Relaxed structures from a DFT study of a regular O atom near the interface of amorphous Al2O3 on amorphous InGaZnO4

They can include metastable forms and reference structures, such as a clean host or a free molecule. Learned potentials proposed many of the starting structures, and made any amorphous part.

A reaction's end (Al52Ga20HIn20O158Zn20, charge +1), relaxed in r2SCAN:
271
Lattice="11 0 0 0 11 0 0 0 25.6374" pbc="T T T"
O 7.573 9.478 0.207
O 0.27 9.911 0.22
Ga 8.289 3.75 0.297
In 2.569 3.95 0.482
O 5.694 7.184 0.621
Zn 6.94 0.247 0.666
Zn 3.539 0.538 0.662
In 9.41 9.085 1.034
Ga 5.691 5.304 1.053
O 8.967 5.326 1.069
In 10.948 6.139 1.137
In 3.576 7.519 1.064
O 1.388 7.718 1.11
O 5.852 3.229 1.155
O 3.837 5.39 1.296
O 3.091 2.2 1.629
O 9.078 2.662 1.591
Zn 10.982 2.892 1.62
O 3.338 9.819 1.589
O 0.404 0.969 1.721
Zn 1.462 9.643 1.818
O 0.93 4.473 2.152
O 5.824 0.28 2.341
O 8.796 10.598 2.449
Ga 5.79 2.113 2.547
O 9.65 7.538 2.51
O 6.41 5.57 2.833
Zn 8.459 5.809 2.931
Ga 10.369 0.303 3.071
O 4.326 7.72 3.065
Ga 2.859 2.024 3.426
Zn 8.851 2.886 3.489
O 0.406 9.734 3.476
In 4.274 9.893 3.481
O 1.077 6.73 3.672
O 7.157 2.091 3.797
O 4.61 2.694 3.875
Zn 5.021 4.704 3.949
Ga 1.355 4.893 3.936
Ga 10.748 7.98 3.937
In 7.388 10.926 4.114
O 2.911 0.374 4.185
O 9.383 4.552 4.236
Zn 2.898 7.128 4.24
O 1.654 3.031 4.331
In 6.062 7.341 4.258
O 10.113 1.481 4.464
O 3.234 5.204 4.512
O 6.026 9.411 4.48
O 7.958 6.902 4.967
Zn 1.585 10.175 5.032
O 2.96 8.837 5.106
Ga 5.783 2.445 5.465
O 6.23 4.254 5.497
O 8.783 10.075 5.46
Zn 0.14 2.977 5.612
O 10.678 8.139 5.736
O 0.882 4.937 5.875
In 8.325 5.003 5.95
O 6.714 0.962 5.967
O 5.104 6.846 6.096
In 2.83 4.045 6.307
In 9.772 0.576 6.456
O 4.213 2.332 6.549
In 8.694 8.238 6.538
Zn 0.343 6.577 6.711
O 0.827 10.772 6.723
In 3.927 8.321 6.887
Zn 2.802 0.947 7.005
O 9.755 2.672 7.007
O 1.536 2.521 7.101
O 4.226 10.421 7.229
Zn 5.692 5.41 7.334
O 9.453 6.331 7.373
O 1.757 7.752 7.618
In 6.432 10.843 7.645
O 7.47 4.473 7.789
O 7.114 8.833 7.781
O 4.033 4.537 7.924
Ga 0.86 9.378 7.95
O 8.494 0.455 8.154
In 8.117 2.59 8.514
Ga 4.438 2.743 8.503
O 6.104 1.955 8.718
In 0.276 3.079 8.703
O 10.185 9.12 8.718
O 3.398 1.183 9.038
Zn 8.605 5.553 9.014
O 4.249 8.373 8.995
Ga 3.937 10.279 9.127
O 5.996 6.166 9.252
O 2.034 9.863 9.36
Zn 2.34 7.694 9.537
O 0.013 1.209 9.617
O 9.486 3.831 9.641
In 6.367 8.197 9.632
O 5.759 10.399 9.759
O 1.77 3.836 9.923
In 9.45 10.958 9.999
Zn 1.789 0.686 10.102
H 3.283 3.743 10.105
Ga 10.049 7.972 10.217
O 4.292 3.62 10.299
Ga 4.773 5.403 10.345
O 8.409 7.08 10.258
O 0.626 7.125 10.52
Zn 6.181 1.221 10.564
O 8.122 1.515 10.586
O 3.3 6.547 10.764
O 9.774 9.419 11.39
Ga 1.748 3.25 11.65
In 9.261 2.859 11.688
O 2.035 1.455 11.823
O 3.442 9.369 11.926
O 5.486 5.944 12.047
Zn 7.657 6.279 11.992
Ga 4.33 7.58 12.008
O 5.975 8.515 11.971
In 1.521 6.136 12.115
O 5.265 1.217 12.217
O 0.048 3.691 12.285
O 8.171 4.5 12.399
Zn 5.053 10.346 12.442
O 2.67 4.464 12.657
O 10.05 1.051 12.809
Ga 0.848 1.081 13.161
Ga 9.806 8.962 13.182
O 8.351 7.733 13.261
Zn 4.376 4.827 13.356
O 3.147 7.246 13.415
Ga 2.299 9.094 13.361
O 0.555 8.197 13.469
Ga 5.912 2.021 13.694
O 7.746 2.162 13.797
O 0.334 5.677 13.779
Ga 6.747 8.426 13.812
O 5.867 3.84 14.012
O 1.521 10.65 14.003
Al 0.072 3.978 14.131
Al 7.773 4.022 14.053
O 6.281 10.173 14.091
O 1.002 2.466 14.33
O 9.53 9.923 14.697
In 9.247 1.056 14.823
O 9.438 3.705 14.851
Al 0.538 7.003 14.855
O 7.493 5.552 15.016
O 3.165 9.156 15.086
O 5.695 7.56 15.175
O 4.118 5.653 15.319
Al 3.654 7.441 15.329
O 5.303 1.42 15.375
Al 2.017 10.361 15.733
Al 6.175 10.906 15.692
O 3.079 3.359 15.83
Al 5.835 5.61 15.759
O 1.985 6.738 15.756
O 10.161 7.247 15.86
O 0.682 4.232 16.05
Al 1.417 2.475 16.084
Al 2.47 5.003 16.087
Al 8.551 6.495 16.148
Al 9.789 9.003 16.248
O 7.81 0.269 16.256
O 2.275 0.963 16.317
O 8.091 8.281 16.313
Al 4.59 2.716 16.425
O 0.518 9.595 16.38
O 10.545 1.832 16.492
Al 9.798 3.519 16.678
O 5.742 4.061 16.76
O 5.488 9.723 16.785
Al 6.443 8.184 16.917
O 8.061 2.749 17.249
O 8.905 5.077 17.195
O 6.688 6.358 17.307
O 3.975 7.616 17.303
Al 7.266 4.26 17.627
O 2.734 10.112 17.669
Al 7.873 1.106 17.806
O 4.294 1.909 17.946
O 2.519 5.173 17.857
Al 4.192 9.264 17.875
O 1.541 2.554 18.055
Al 1.001 9.55 18.087
Al 2.636 1.035 18.156
Al 2.728 6.837 18.342
O 10.13 9.073 18.447
O 10.312 3.475 18.494
Al 10.877 1.752 18.62
Al 1.148 4.27 18.645
O 1.359 7.914 18.564
O 6.457 0.482 18.653
O 6.69 8.452 18.699
O 0.869 0.172 18.812
O 9.313 0.776 18.758
O 0.105 5.711 18.86
Al 7.18 6.748 19.133
Al 9.443 5.012 19.189
Al 10.677 7.394 19.235
O 7.443 4.716 19.323
O 8.924 6.811 19.267
Al 5.103 1.473 19.49
O 4.53 9.311 19.645
Al 9.46 10.257 19.637
Al 6.359 9.923 19.802
O 3.322 0.843 19.892
O 3.442 6.713 19.954
O 1.859 4.219 20.344
O 5.928 6.354 20.333
O 0.437 1.889 20.427
O 5.982 2.768 20.449
O 7.981 10.12 20.496
Al 0.964 0.176 20.704
Al 6.134 4.592 20.785
Al 4.832 7.726 20.753
O 2.04 9.726 20.822
O 5.556 0.316 20.889
O 9.746 4.701 20.922
O 0.078 7.457 20.966
Al 3.735 10.422 20.965
Al 2.931 5.446 21.064
O 10.441 10.325 21.052
Al 1.274 2.972 21.472
O 6.194 8.741 21.453
O 4.362 4.541 21.624
Al 6.594 1.632 21.819
Al 0.034 5.768 21.795
Al 1.637 8.152 21.754
O 3.598 8.255 21.995
O 1.801 6.271 22.142
Al 7.576 9.589 22.137
O 8.257 2.324 22.239
O 7.174 4.837 22.288
Al 8.859 4.18 22.379
O 0.985 0.448 22.514
O 2.671 2.44 22.494
O 0.409 3.96 22.618
O 3.847 10.916 22.761
Al 4.128 3.343 22.91
Al 10.593 10.223 22.855
O 6.981 0.084 22.999
O 9.053 9.065 22.981
O 5.595 2.37 23.118
O 9.771 5.927 23.075
Al 2.449 0.839 23.299
O 0.752 8.84 23.254
O 5.015 6.44 23.548
Al 4.141 7.913 23.621
Al 6.567 5.756 23.688
Al 5.339 10.831 23.737
Al 9.272 7.45 23.754
Al 8.701 1.717 23.864
O 9.992 0.522 24.17
O 9.302 3.535 24.193
O 7.57 7.162 24.172
O 5.359 9.122 24.233
Al 0.088 3.933 24.318
O 4.053 3.469 24.674
O 2.827 8.054 24.751
O 2.133 0.527 24.958
Al 5.708 2.641 25.011
Al 1.041 8.391 24.995
O 6.684 4.606 25.074
O 5.191 0.806 25.227
O 7.495 1.946 25.168
O 0.994 5.149 25.187
O 10.263 7.658 25.214
Al 6.559 8.224 25.184
O 0.575 2.574 25.327
Al 0.429 0.743 25.491

A reaction's end (Al52Ga20HIn20O158Zn20, charge +1), relaxed in r2SCAN:
271
Lattice="11 0 0 0 11 0 0 0 25.6374" pbc="T T T"
O 7.572 9.473 0.229
Ga 8.294 3.736 0.307
O 0.279 9.909 0.253
In 2.575 3.936 0.479
Zn 6.943 0.246 0.678
Zn 3.553 0.508 0.659
O 5.715 7.179 0.678
Ga 5.695 5.29 1.079
O 8.97 5.303 1.11
In 10.939 6.137 1.149
In 3.582 7.497 1.078
O 1.39 7.704 1.134
In 9.407 9.079 1.054
O 5.85 3.213 1.182
O 3.839 5.369 1.319
O 3.106 2.183 1.623
O 9.063 2.636 1.612
Zn 10.962 2.883 1.623
O 3.345 9.796 1.602
O 0.417 0.969 1.75
Zn 1.466 9.618 1.847
O 0.907 4.457 2.171
O 5.833 0.271 2.368
O 9.624 7.531 2.544
O 8.79 10.592 2.475
Ga 5.767 2.102 2.577
O 6.391 5.532 2.883
Zn 8.445 5.793 2.962
Ga 10.367 0.297 3.084
O 4.296 7.677 3.099
Ga 2.824 1.983 3.4
Zn 8.815 2.859 3.496
O 0.39 9.717 3.499
In 4.277 9.859 3.491
O 1.039 6.718 3.705
O 7.115 2.1 3.858
O 4.566 2.665 3.911
Ga 1.305 4.876 3.938
Zn 4.979 4.676 3.965
Ga 10.715 7.975 3.976
In 7.375 10.896 4.137
O 2.905 0.341 4.166
O 9.325 4.513 4.284
Zn 2.86 7.108 4.267
In 6.023 7.299 4.311
O 1.635 2.982 4.351
O 10.082 1.453 4.491
O 3.185 5.17 4.528
O 6.021 9.364 4.482
O 7.912 6.871 5.035
Zn 1.593 10.167 5.029
O 2.951 8.816 5.134
Ga 5.745 2.401 5.49
O 8.76 10.038 5.498
Zn 0.027 2.964 5.604
O 6.108 4.233 5.594
O 10.656 8.098 5.783
O 0.812 4.865 5.856
O 6.585 0.86 5.953
In 8.253 4.968 5.989
O 5.024 6.792 6.148
In 2.738 3.876 6.189
In 9.771 0.521 6.501
O 4.174 2.326 6.629
In 8.675 8.212 6.615
Zn 0.293 6.493 6.723
O 0.819 10.704 6.731
In 3.851 8.277 6.943
O 9.692 2.613 7.031
Zn 2.701 0.866 7.107
O 1.458 2.447 7.125
O 4.126 10.383 7.315
Zn 5.649 5.427 7.404
O 9.414 6.258 7.393
O 1.742 7.632 7.619
In 6.364 10.774 7.668
O 7.4 4.426 7.837
O 7.025 8.757 7.806
Ga 0.797 9.239 7.881
O 3.7 4.468 8.02
O 8.434 0.383 8.159
In 8.084 2.536 8.529
Ga 4.409 2.603 8.552
O 10.102 9.005 8.611
O 6.084 1.839 8.659
H 2.992 4.575 8.715
In 0.252 3.017 8.768
Zn 8.584 5.484 9.041
O 3.305 1.137 9.128
O 4.191 8.306 9.051
Ga 3.873 10.192 9.226
O 5.849 6.066 9.276
O 1.942 9.727 9.335
O 10.955 1.096 9.522
O 9.47 3.786 9.64
Zn 2.265 7.602 9.604
In 6.298 8.112 9.672
O 5.7 10.364 9.795
O 1.77 3.939 9.898
In 9.361 10.917 10.007
Zn 1.624 0.454 10.135
Ga 9.986 7.881 10.136
O 8.313 7.039 10.226
O 4.529 3.426 10.308
O 0.497 6.908 10.372
Ga 4.775 5.265 10.513
Zn 6.149 1.2 10.569
O 8.08 1.508 10.585
O 3.237 6.4 10.781
Ga 2.887 2.985 11.157
O 9.77 9.352 11.296
In 1.239 5.337 11.601
O 2.164 1.402 11.673
In 9.224 2.84 11.732
O 3.387 9.369 11.817
O 5.904 8.489 11.947
Zn 7.604 6.288 12.018
Ga 4.234 7.529 11.992
O 5.482 5.943 12.105
O 5.211 1.225 12.22
O 0.008 3.682 12.226
O 8.136 4.518 12.379
Zn 4.993 10.331 12.415
O 2.899 4.237 12.468
O 10.134 1.063 12.743
Ga 0.952 1.262 13.043
Ga 9.818 8.952 13.108
O 8.319 7.766 13.212
Ga 2.295 9.12 13.323
O 0.56 8.275 13.405
Zn 4.339 4.879 13.499
O 3.262 7.355 13.509
O 0.632 5.613 13.634
Ga 5.941 2.023 13.678
O 7.796 2.17 13.741
Ga 6.702 8.442 13.77
O 1.55 10.755 13.906
O 5.885 3.825 14
Al 0.088 3.998 14.042
Al 7.76 4.052 14.045
O 6.253 10.197 14.054
O 1.032 2.528 14.317
Al 0.666 6.987 14.646
O 9.507 9.941 14.599
In 9.316 1.069 14.782
O 9.457 3.8 14.811
O 7.482 5.587 15.012
O 3.147 9.247 15.091
O 5.752 7.617 15.215
O 4.146 5.709 15.349
Al 3.664 7.522 15.332
O 5.324 1.451 15.365
O 10.221 7.241 15.601
O 1.993 6.79 15.745
Al 1.98 10.447 15.655
Al 6.19 10.933 15.667
O 3.093 3.421 15.819
Al 5.852 5.705 15.827
Al 8.655 6.495 16.041
Al 1.427 2.529 16.073
O 0.68 4.274 16.07
Al 2.459 5.062 16.092
Al 9.851 8.982 16.075
O 7.834 0.307 16.212
O 2.276 1.013 16.302
O 8.202 8.253 16.347
O 10.554 1.877 16.443
Al 4.613 2.768 16.406
O 0.497 9.668 16.362
Al 9.841 3.578 16.649
O 5.769 4.107 16.76
O 5.543 9.754 16.792
Al 6.535 8.231 16.934
O 8.093 2.8 17.219
O 8.939 5.141 17.175
O 3.974 7.669 17.293
O 6.67 6.403 17.355
Al 7.301 4.31 17.616
O 2.747 10.17 17.686
Al 7.91 1.148 17.767
O 4.313 1.949 17.925
O 2.534 5.217 17.86
Al 4.206 9.315 17.852
Al 2.652 1.065 18.142
O 1.551 2.588 18.054
Al 1.003 9.589 18.077
Al 2.748 6.882 18.34
O 10.328 3.514 18.487
O 10.194 9.097 18.535
O 6.496 0.537 18.643
Al 10.898 1.793 18.642
Al 1.167 4.309 18.643
O 1.388 7.956 18.566
O 9.337 0.811 18.745
O 6.76 8.508 18.713
O 0.885 0.21 18.826
O 0.129 5.751 18.884
Al 7.216 6.79 19.142
Al 9.469 5.048 19.208
O 7.481 4.741 19.323
O 8.954 6.837 19.321
Al 10.707 7.442 19.269
Al 5.132 1.522 19.468
O 4.563 9.349 19.635
Al 9.486 10.298 19.647
Al 6.393 9.974 19.791
O 3.352 0.897 19.883
O 3.47 6.742 19.951
O 1.884 4.246 20.348
O 5.963 6.392 20.346
O 0.453 1.919 20.444
O 6.001 2.808 20.455
O 8.003 10.179 20.512
Al 0.981 0.201 20.715
Al 4.855 7.766 20.745
Al 6.166 4.628 20.785
O 5.579 0.357 20.88
O 9.779 4.712 20.939
O 2.081 9.765 20.853
Al 3.769 10.483 20.945
O 0.116 7.481 21
Al 2.958 5.477 21.063
O 10.455 10.362 21.076
Al 1.304 3 21.477
O 6.209 8.781 21.465
O 4.389 4.577 21.639
Al 6.607 1.661 21.817
Al 0.063 5.786 21.811
Al 1.674 8.174 21.772
O 3.622 8.236 22.014
Al 7.601 9.616 22.138
O 8.275 2.339 22.249
O 1.831 6.279 22.161
O 7.198 4.854 22.303
Al 8.883 4.19 22.387
O 1.001 0.474 22.532
O 2.699 2.455 22.5
O 0.435 3.969 22.638
O 3.877 10.932 22.761
Al 4.152 3.368 22.913
Al 10.615 10.239 22.867
O 7.001 0.102 23.015
O 9.068 9.074 22.993
O 5.618 2.394 23.129
O 9.796 5.936 23.094
Al 2.474 0.851 23.303
O 0.775 8.859 23.279
O 5.034 6.434 23.631
Al 4.151 7.903 23.64
Al 6.588 5.751 23.713
Al 5.36 10.822 23.742
Al 9.283 7.458 23.762
Al 8.703 1.709 23.868
O 10.004 0.525 24.193
O 9.315 3.535 24.213
O 7.588 7.155 24.205
Al 0.1 3.931 24.33
O 5.365 9.118 24.259
O 4.065 3.47 24.684
O 2.835 8.046 24.775
O 2.147 0.523 24.964
Al 5.716 2.638 25.021
Al 1.051 8.393 25.013
O 6.695 4.597 25.104
O 5.204 0.801 25.235
O 7.504 1.946 25.181
O 0.998 5.145 25.213
O 10.269 7.661 25.234
Al 6.56 8.21 25.208
O 0.591 2.573 25.349
Al 0.445 0.737 25.503

A reaction's end (Al52Ga20HIn20O158Zn20, charge +1), relaxed in r2SCAN:
271
Lattice="11 0 0 0 11 0 0 0 25.6374" pbc="T T T"
O 7.579 9.485 0.229
O 0.279 9.915 0.24
Ga 8.303 3.729 0.31
In 2.583 3.948 0.506
Zn 6.93 0.249 0.671
Zn 3.55 0.533 0.673
O 5.718 7.198 0.662
In 9.416 9.079 1.042
Ga 5.706 5.312 1.074
O 8.993 5.297 1.087
In 10.963 6.135 1.144
In 3.601 7.528 1.077
O 1.408 7.717 1.127
O 5.859 3.217 1.19
O 3.851 5.394 1.33
O 9.07 2.631 1.623
Zn 10.971 2.888 1.626
O 3.349 9.832 1.639
O 0.42 0.967 1.74
O 3.115 2.189 1.662
Zn 1.471 9.636 1.826
O 0.938 4.452 2.162
O 5.846 0.266 2.385
O 9.65 7.523 2.515
O 8.803 10.562 2.502
Ga 5.786 2.105 2.584
O 6.413 5.568 2.859
Zn 8.452 5.794 2.93
Ga 10.38 0.297 3.075
O 4.362 7.731 3.096
Ga 2.855 2.003 3.45
Zn 8.853 2.856 3.519
O 0.403 9.715 3.482
In 4.273 9.89 3.536
O 1.075 6.7 3.671
O 7.146 2.079 3.858
O 4.604 2.677 3.923
Zn 5.008 4.707 3.943
Ga 1.335 4.859 3.946
Ga 10.755 7.953 3.935
In 7.396 10.933 4.134
O 9.36 4.536 4.244
Zn 2.903 7.099 4.218
O 2.927 0.377 4.273
In 6.06 7.359 4.33
O 1.636 2.992 4.354
O 10.091 1.425 4.5
O 3.215 5.173 4.516
O 6.004 9.455 4.615
O 7.957 6.898 4.988
Zn 1.579 10.136 5.026
O 2.94 8.794 5.112
Ga 5.758 2.465 5.519
O 6.18 4.276 5.524
O 8.657 10.05 5.596
Zn 0.157 2.921 5.659
O 10.692 8.115 5.738
O 0.86 4.894 5.868
In 8.292 4.99 5.944
O 6.735 1.047 6.101
O 5.049 6.802 6.116
In 2.812 4.049 6.323
In 9.785 0.508 6.504
O 4.221 2.34 6.645
In 8.747 8.165 6.598
Zn 0.339 6.521 6.723
O 0.828 10.73 6.713
In 3.834 8.232 6.93
Zn 2.807 0.907 6.966
O 9.798 2.581 7.038
O 1.569 2.51 7.164
O 4.192 10.358 7.201
Zn 5.65 5.363 7.371
O 9.466 6.252 7.38
In 6.466 10.552 7.435
O 1.747 7.681 7.618
O 7.475 4.397 7.771
O 7.082 8.615 7.775
Ga 0.825 9.305 7.904
O 3.929 4.556 8.004
O 8.413 0.385 8.169
In 8.161 2.509 8.461
Ga 4.22 2.773 8.592
O 10.123 9.033 8.609
In 0.292 3.01 8.793
O 6.074 2.339 9.043
Zn 8.591 5.468 9.02
O 4.235 8.346 9.036
O 3.356 1.135 9.064
Ga 3.943 10.243 9.101
O 5.902 6.059 9.257
O 2.006 9.76 9.315
O 0.018 1.054 9.481
O 9.465 3.758 9.639
Zn 2.237 7.654 9.603
O 5.805 10.426 9.566
H 6.052 3.041 9.723
In 6.32 8.089 9.667
O 1.661 3.922 10.029
In 9.417 10.915 10.004
Zn 1.718 0.496 10.132
Ga 9.964 7.889 10.129
O 8.313 7.025 10.209
O 4.391 3.516 10.417
Ga 4.625 5.355 10.356
O 0.471 6.93 10.361
O 8.117 1.466 10.585
Zn 6.262 0.963 10.657
O 3.172 6.479 10.782
Ga 2.789 3.071 11.29
O 9.749 9.344 11.3
In 1.13 5.364 11.622
O 2.183 1.41 11.715
In 9.201 2.833 11.741
O 5.883 8.555 11.91
O 3.348 9.396 11.854
O 5.43 5.979 12.012
Zn 7.531 6.272 11.984
Ga 4.219 7.57 11.975
O 5.223 1.206 12.222
O 10.976 3.647 12.269
O 8.121 4.524 12.374
O 2.77 4.319 12.603
Zn 4.872 10.355 12.562
O 10.11 1.032 12.738
Ga 0.922 1.245 13.045
Ga 9.784 8.95 13.113
O 8.282 7.764 13.191
Ga 2.252 9.1 13.345
Zn 4.343 4.948 13.434
O 0.525 8.272 13.425
O 3.267 7.362 13.506
O 0.461 5.638 13.632
Ga 5.919 2.052 13.673
O 7.773 2.175 13.723
Ga 6.678 8.45 13.75
O 1.527 10.746 13.918
O 5.865 3.858 13.979
Al 7.75 4.061 14.041
Al 0.062 3.987 14.074
O 6.215 10.197 14.074
O 0.986 2.494 14.338
O 9.479 9.943 14.605
Al 0.609 6.981 14.668
In 9.304 1.081 14.781
O 9.424 3.755 14.833
O 7.478 5.589 15.015
O 3.125 9.244 15.102
O 5.735 7.619 15.204
O 4.134 5.708 15.349
Al 3.649 7.517 15.326
O 5.309 1.465 15.359
O 1.973 6.776 15.716
O 10.192 7.254 15.653
Al 1.959 10.448 15.661
Al 6.173 10.946 15.68
O 3.075 3.412 15.827
Al 5.84 5.696 15.812
O 0.664 4.272 16.046
Al 1.414 2.524 16.082
Al 2.454 5.057 16.078
Al 8.62 6.509 16.073
Al 9.824 8.997 16.091
O 7.818 0.322 16.214
O 2.267 1.01 16.311
Al 4.595 2.77 16.411
O 8.17 8.275 16.352
O 0.475 9.678 16.37
O 10.54 1.87 16.479
Al 9.814 3.568 16.663
O 5.757 4.106 16.756
O 5.52 9.763 16.796
Al 6.504 8.235 16.928
O 8.076 2.8 17.241
O 8.924 5.137 17.184
O 6.667 6.403 17.344
O 3.959 7.669 17.292
Al 7.283 4.312 17.622
O 2.731 10.17 17.698
Al 7.897 1.147 17.778
O 2.514 5.22 17.849
O 4.304 1.947 17.93
Al 4.188 9.314 17.857
Al 2.64 1.066 18.148
O 1.543 2.592 18.058
Al 0.988 9.592 18.082
Al 2.734 6.88 18.34
O 10.32 3.518 18.493
O 10.18 9.101 18.539
O 6.482 0.534 18.648
Al 10.885 1.793 18.633
Al 1.157 4.311 18.649
O 1.374 7.955 18.562
O 6.732 8.503 18.712
O 0.871 0.214 18.831
O 9.322 0.813 18.756
O 0.12 5.752 18.892
Al 7.202 6.791 19.141
Al 9.458 5.051 19.207
O 7.463 4.748 19.327
O 8.941 6.84 19.313
Al 10.694 7.444 19.268
Al 5.121 1.522 19.475
O 4.55 9.352 19.64
Al 9.477 10.302 19.654
Al 6.38 9.973 19.794
O 3.341 0.9 19.89
O 3.46 6.743 19.95
O 1.883 4.248 20.349
O 5.951 6.395 20.349
O 0.446 1.925 20.445
O 5.99 2.811 20.459
O 7.992 10.172 20.512
Al 0.971 0.209 20.717
Al 4.846 7.77 20.744
Al 6.157 4.632 20.79
O 5.571 0.36 20.886
O 9.767 4.717 20.939
O 2.068 9.768 20.853
Al 3.758 10.483 20.95
O 0.104 7.486 20.999
Al 2.953 5.48 21.067
O 10.445 10.371 21.082
Al 1.3 3.002 21.478
O 6.199 8.783 21.469
O 4.382 4.582 21.649
Al 6.6 1.667 21.819
Al 0.056 5.788 21.806
Al 1.665 8.178 21.768
O 3.614 8.243 22.011
Al 7.593 9.618 22.14
O 8.267 2.345 22.249
O 1.823 6.286 22.158
O 7.192 4.857 22.306
Al 8.878 4.195 22.389
O 0.997 0.478 22.537
O 2.693 2.463 22.509
O 0.431 3.975 22.634
O 3.87 10.937 22.765
Al 4.145 3.374 22.925
Al 10.61 10.243 22.87
O 7 0.111 23.015
O 9.063 9.079 22.996
O 5.61 2.395 23.137
O 9.793 5.937 23.094
Al 2.47 0.858 23.308
O 0.772 8.862 23.275
O 5.035 6.448 23.628
Al 4.157 7.92 23.635
Al 6.587 5.759 23.715
Al 5.356 10.84 23.741
Al 9.288 7.461 23.76
Al 8.701 1.714 23.865
O 9.999 0.529 24.192
O 9.317 3.535 24.211
O 7.593 7.161 24.204
Al 0.104 3.937 24.329
O 5.373 9.134 24.252
O 4.063 3.476 24.698
O 2.847 8.075 24.776
O 2.15 0.533 24.971
Al 5.717 2.65 25.029
Al 1.058 8.398 25.006
O 6.693 4.604 25.107
O 5.204 0.808 25.244
O 7.505 1.953 25.184
O 1.014 5.148 25.206
O 10.28 7.661 25.228
Al 6.568 8.226 25.197
O 0.588 2.578 25.348
Al 0.442 0.746 25.496
